Relaxed surfaces of Pr12N7F2 (C2/m)

Miller indices refer to the conventional cell with roughly a = 6.4 Å, b = 11.1 Å, c = 12.7 Å, beta = 99.7°. A slab's termination, or an adsorbate's site, needn't be the most stable one. Unless it was free, the lattice is the bulk crystal's, which may come from another functional.

A (001) slab (2 F, 7 N and 12 Pr atoms), relaxed in RPBE:
21
Lattice="6.3511 0 0 3.1755 5.5295 0 0 0 24.6129" pbc="T T F"
Pr 3.635 0 7.707
Pr 6.813 1.844 7.784
Pr 3.638 3.686 7.784
N 5.738 0 9.245
N 2.579 1.833 9.247
N 5.755 3.696 9.247
Pr 1.616 0 10.601
Pr 4.643 1.754 10.601
Pr 7.818 3.775 10.601
N 3.636 0 12.306
F 6.812 1.847 12.306
F 3.636 3.682 12.306
Pr 5.656 0 14.012
Pr 2.629 1.754 14.012
Pr 5.805 3.775 14.012
N 1.534 0 15.368
N 4.693 1.833 15.366
N 7.868 3.696 15.366
Pr 6.81 1.844 16.828
Pr 3.634 3.686 16.828
Pr 3.637 0 16.906

A (001) slab with N added as an adsorbate (2 F, 8 N and 12 Pr atoms), relaxed in RPBE with the first 12 atoms held:
22
Lattice="6.3511 0 0 3.1755 5.5295 0 0 0 24.6129" pbc="T T F"
Pr 3.635 0 6.457
Pr 6.813 1.844 6.534
Pr 3.638 3.686 6.534
N 5.738 0 7.995
N 2.579 1.833 7.997
N 5.755 3.696 7.997
Pr 1.616 0 9.351
Pr 4.643 1.754 9.351
Pr 7.818 3.775 9.351
N 3.636 0 11.056
F 6.812 1.847 11.056
F 3.636 3.682 11.056
Pr 5.678 0 12.663
Pr 2.65 1.757 12.799
Pr 5.825 3.773 12.799
N 1.478 0 14.056
N 4.752 1.749 14.063
N 7.928 3.781 14.063
Pr 6.777 1.757 15.674
Pr 3.602 3.773 15.674
Pr 3.753 0 15.761
N 5.8 0 16.755

A (001) slab with N added as an adsorbate (2 F, 8 N and 12 Pr atoms), relaxed in RPBE with the first 12 atoms held:
22
Lattice="6.3511 0 0 3.1755 5.5295 0 0 0 24.6129" pbc="T T F"
Pr 3.635 0 6.457
Pr 6.813 1.844 6.534
Pr 3.638 3.686 6.534
N 5.738 0 7.995
N 2.579 1.833 7.997
N 5.755 3.696 7.997
Pr 1.616 0 9.351
Pr 4.643 1.754 9.351
Pr 7.818 3.775 9.351
N 3.636 0 11.056
F 6.812 1.847 11.056
F 3.636 3.682 11.056
Pr 5.667 0.019 12.775
Pr 2.636 1.74 12.783
Pr 5.781 3.774 12.775
N 7.876 3.682 13.921
N 1.541 0.004 14.09
N 4.684 1.828 14.088
Pr 6.847 1.891 15.727
Pr 3.573 3.676 15.728
Pr 6.859 5.441 15.834
N 7.886 3.645 16.816
